Relaxed structures: Fm-3m Al(111) on R-3m TlBiS2(10-14)

16 cells of Al(111) on 3 of TlBiS2(10-14), with [2-1-1] along [3-2-1-1]; the film is strained by +0.8% and −2.7% in the plane and +1.0% along its normal. The learned potential PET-MAD placed the film on the substrate, for up to three pairs of terminations. DFT then relaxed up to 6 Å on each side of the interface, with the rest of the substrate held and the rest of the film rigid, and the same atoms of each slab alone.

The interface (Al96Bi24S48Tl24), relaxed in r2SCAN+rVV10:
192
Lattice="4.1005 8.7439 0 -8.201 8.7439 0 0 0 50.4" pbc="T T F"
Tl -2.047 3.996 7.367
Tl -6.148 12.74 7.367
Tl -2.047 12.74 7.367
S -4.103 6.498 7.579
S -0.003 6.498 7.579
S -4.103 15.242 7.579
Bi -6.155 8.302 7.689
Bi -2.054 8.302 7.689
Bi 2.046 8.302 7.689
S -0.004 1.661 7.751
S -4.104 10.405 7.751
S -0.004 10.405 7.751
S -6.146 8.417 10.283
S -2.046 8.417 10.283
S 2.055 8.417 10.283
Bi 0.005 1.71 10.425
Bi -4.096 10.454 10.425
Bi 0.005 10.454 10.425
S -2.044 3.604 10.604
Tl -4.093 6.008 10.55
Tl 0.007 6.008 10.55
S -6.144 12.348 10.604
S -2.044 12.348 10.604
Tl -4.093 14.752 10.55
S 0 1.541 13.394
S -4.101 10.285 13.394
S 0 10.285 13.394
Bi -2.05 3.501 13.539
Tl -6.151 7.873 13.539
Tl -2.05 7.873 13.539
Tl 2.05 7.873 13.539
Bi -6.151 12.245 13.539
Bi -2.05 12.245 13.539
S -4.101 5.462 13.684
S 0 5.462 13.684
S -4.101 14.206 13.684
S -2.05 3.464 16.379
S -6.151 12.207 16.379
S -2.05 12.208 16.379
Tl 0 1.052 16.524
Bi -4.101 5.424 16.524
Bi 0 5.424 16.524
Tl -4.101 9.796 16.524
Tl 0 9.796 16.524
Bi -4.101 14.168 16.524
S -6.151 7.385 16.67
S -2.05 7.385 16.67
S 2.05 7.385 16.67
S -4.101 5.387 19.365
S 0 5.387 19.365
S -4.101 14.13 19.365
Tl -2.05 2.975 19.51
Bi -6.151 7.347 19.51
Bi -2.05 7.347 19.51
Bi 2.05 7.347 19.51
Tl -6.151 11.719 19.51
Tl -2.05 11.719 19.51
S 0 0.564 19.655
S -4.101 9.307 19.655
S 0 9.307 19.655
S -6.151 7.309 22.35
S -2.05 7.309 22.35
S 2.05 7.31 22.35
Bi 0 0.526 22.495
Tl -4.101 4.898 22.495
Tl 0 4.898 22.495
Bi -4.101 9.27 22.495
Bi 0 9.27 22.495
Tl -4.101 13.642 22.495
S -2.05 2.486 22.641
S -6.151 11.23 22.641
S -2.05 11.23 22.641
S -0.006 0.557 25.309
S -4.116 9.275 25.323
S 0.01 9.27 25.327
Bi -2.064 2.577 25.405
S -4.141 4.457 25.444
Bi -6.145 11.278 25.371
Bi -2.055 11.325 25.366
S -4.081 13.153 25.434
S 0.013 4.457 25.503
Tl -6.165 6.895 25.52
Tl -2.048 6.91 25.481
Tl 2.055 6.92 25.58
S -2.084 2.661 28.224
Tl -0.094 0.183 28.401
Tl -0.065 9.126 28.446
Tl -4.094 8.94 28.511
S -6.233 11.19 28.536
Bi -0.112 4.41 28.556
Bi -4.02 4.725 28.559
S -2.082 11.547 28.588
Bi -4.177 13.304 28.64
S -1.845 6.547 28.779
S -2.139 15.175 28.89
S 1.958 6.658 29.696
Al -6.621 11.246 30.94
Al -1.834 11.747 31.044
Al -1.419 6.397 31.163
Al -2.087 14.612 31.228
Al -1.026 3.639 31.416
Al -0.754 0.955 31.516
Al -3.66 4.676 31.464
Al 1.246 5.179 31.491
Al 0.955 8.038 31.488
Al 0.744 10.714 31.497
Al -4.351 12.891 31.494
Al -4.611 15.696 31.522
Al -3.913 7.459 31.614
Al -6.432 8.589 31.591
Al -1.574 9.097 31.583
Al -4.125 10.175 31.58
Al -2.768 13.098 33.738
Al -1.774 2.177 33.817
Al 0.527 3.793 33.778
Al -2.011 4.918 33.773
Al -4.609 5.977 33.819
Al 0.275 6.534 33.758
Al -2.26 7.619 33.837
Al 2.581 8.175 33.796
Al -7.4 9.83 33.833
Al -2.518 10.396 33.841
Al -5.125 11.469 33.809
Al -0.244 12.013 33.767
Al -5.35 14.195 33.779
Al -4.826 8.743 33.883
Al 0.029 9.287 33.853
Al -3.023 15.818 33.853
Al -0.154 2.357 36.165
Al -2.717 3.45 36.165
Al -0.411 5.09 36.165
Al -2.974 6.183 36.165
Al 1.896 6.729 36.165
Al -5.536 7.275 36.165
Al -0.667 7.822 36.165
Al -3.23 8.915 36.165
Al 1.639 9.461 36.165
Al -5.793 10.008 36.165
Al -0.923 10.554 36.165
Al -3.486 11.647 36.165
Al -6.049 12.74 36.165
Al -1.18 13.287 36.165
Al -3.742 14.38 36.165
Al -3.999 17.112 36.165
Al -0.838 0.9 38.484
Al -1.094 3.632 38.484
Al -3.657 4.725 38.484
Al 1.212 5.272 38.484
Al -1.35 6.365 38.484
Al -3.913 7.458 38.484
Al 0.956 8.004 38.484
Al -6.476 8.551 38.484
Al -1.607 9.097 38.484
Al -4.17 10.19 38.484
Al 0.7 10.737 38.484
Al -6.732 11.283 38.484
Al -1.863 11.83 38.484
Al -4.426 12.923 38.484
Al -2.119 14.562 38.484
Al -4.682 15.655 38.484
Al -1.795 2.181 40.795
Al 0.512 3.82 40.795
Al -2.051 4.913 40.795
Al -4.614 6.006 40.795
Al 0.256 6.553 40.795
Al -2.307 7.646 40.795
Al 2.562 8.192 40.795
Al -4.87 8.739 40.795
Al -0.001 9.285 40.795
Al -7.433 9.832 40.795
Al -2.563 10.378 40.795
Al -5.126 11.471 40.795
Al -0.257 12.018 40.795
Al -2.82 13.111 40.795
Al -5.383 14.204 40.795
Al -3.076 15.843 40.795
Al -0.183 2.363 43.127
Al -2.746 3.456 43.127
Al -0.439 5.096 43.127
Al -3.002 6.189 43.127
Al 1.867 6.735 43.127
Al -5.565 7.282 43.127
Al -0.695 7.828 43.127
Al -3.258 8.921 43.127
Al 1.611 9.468 43.127
Al -5.821 10.014 43.127
Al -0.952 10.561 43.127
Al -3.514 11.654 43.127
Al -6.077 12.747 43.127
Al -1.208 13.293 43.127
Al -3.771 14.386 43.127
Al -4.027 17.119 43.127

The strained slab of Fm-3m Al(111) alone (Al96), relaxed in r2SCAN+rVV10:
96
Lattice="4.1005 8.7439 0 -8.201 8.7439 0 0 0 25.6" pbc="T T F"
Al -0.796 0.894 6.964
Al -1.052 3.626 6.964
Al -3.615 4.719 6.964
Al 1.254 5.266 6.964
Al -1.309 6.359 6.964
Al -3.871 7.452 6.964
Al 0.998 7.998 6.964
Al -6.434 8.545 6.964
Al -1.565 9.091 6.964
Al -4.128 10.184 6.964
Al 0.742 10.731 6.964
Al -6.691 11.277 6.964
Al -1.821 11.824 6.964
Al -4.384 12.917 6.964
Al -2.077 14.556 6.964
Al -4.64 15.649 6.964
Al -1.768 2.183 9.307
Al 0.538 3.823 9.307
Al -2.025 4.916 9.307
Al -4.587 6.009 9.307
Al 0.282 6.556 9.307
Al -2.281 7.649 9.307
Al 2.589 8.195 9.307
Al -4.844 8.742 9.307
Al 0.026 9.288 9.307
Al -7.407 9.834 9.307
Al -2.537 10.381 9.307
Al -5.1 11.474 9.307
Al -0.231 12.02 9.307
Al -2.793 13.113 9.307
Al -5.356 14.206 9.307
Al -3.05 15.846 9.307
Al -0.161 2.365 11.641
Al -2.724 3.458 11.641
Al -0.417 5.097 11.641
Al -2.98 6.19 11.641
Al 1.889 6.737 11.641
Al -5.543 7.283 11.641
Al -0.673 7.83 11.641
Al -3.236 8.922 11.641
Al 1.633 9.469 11.641
Al -5.799 10.015 11.641
Al -0.93 10.562 11.641
Al -3.493 11.655 11.641
Al -6.055 12.748 11.641
Al -1.186 13.294 11.641
Al -3.749 14.387 11.641
Al -4.005 17.12 11.641
Al -0.844 0.907 13.959
Al -1.101 3.64 13.959
Al -3.663 4.733 13.959
Al 1.206 5.279 13.959
Al -1.357 6.372 13.959
Al -3.92 7.465 13.959
Al 0.95 8.012 13.959
Al -6.482 8.558 13.959
Al -1.613 9.105 13.959
Al -4.176 10.198 13.959
Al 0.693 10.744 13.959
Al -6.739 11.291 13.959
Al -1.869 11.837 13.959
Al -4.432 12.93 13.959
Al -2.126 14.57 13.959
Al -4.689 15.663 13.959
Al -1.801 2.188 16.27
Al 0.506 3.828 16.27
Al -2.057 4.921 16.27
Al -4.62 6.014 16.27
Al 0.249 6.56 16.27
Al -2.314 7.653 16.27
Al 2.556 8.2 16.27
Al -4.876 8.746 16.27
Al -0.007 9.293 16.27
Al -7.439 9.839 16.27
Al -2.57 10.386 16.27
Al -5.133 11.479 16.27
Al -0.263 12.025 16.27
Al -2.826 13.118 16.27
Al -5.389 14.211 16.27
Al -3.082 15.851 16.27
Al -0.189 2.371 18.602
Al -2.752 3.464 18.602
Al -0.446 5.103 18.602
Al -3.008 6.196 18.602
Al 1.861 6.743 18.602
Al -5.571 7.289 18.602
Al -0.702 7.836 18.602
Al -3.265 8.929 18.602
Al 1.605 9.475 18.602
Al -5.827 10.022 18.602
Al -0.958 10.568 18.602
Al -3.521 11.661 18.602
Al -6.084 12.754 18.602
Al -1.214 13.301 18.602
Al -3.777 14.394 18.602
Al -4.034 17.126 18.602
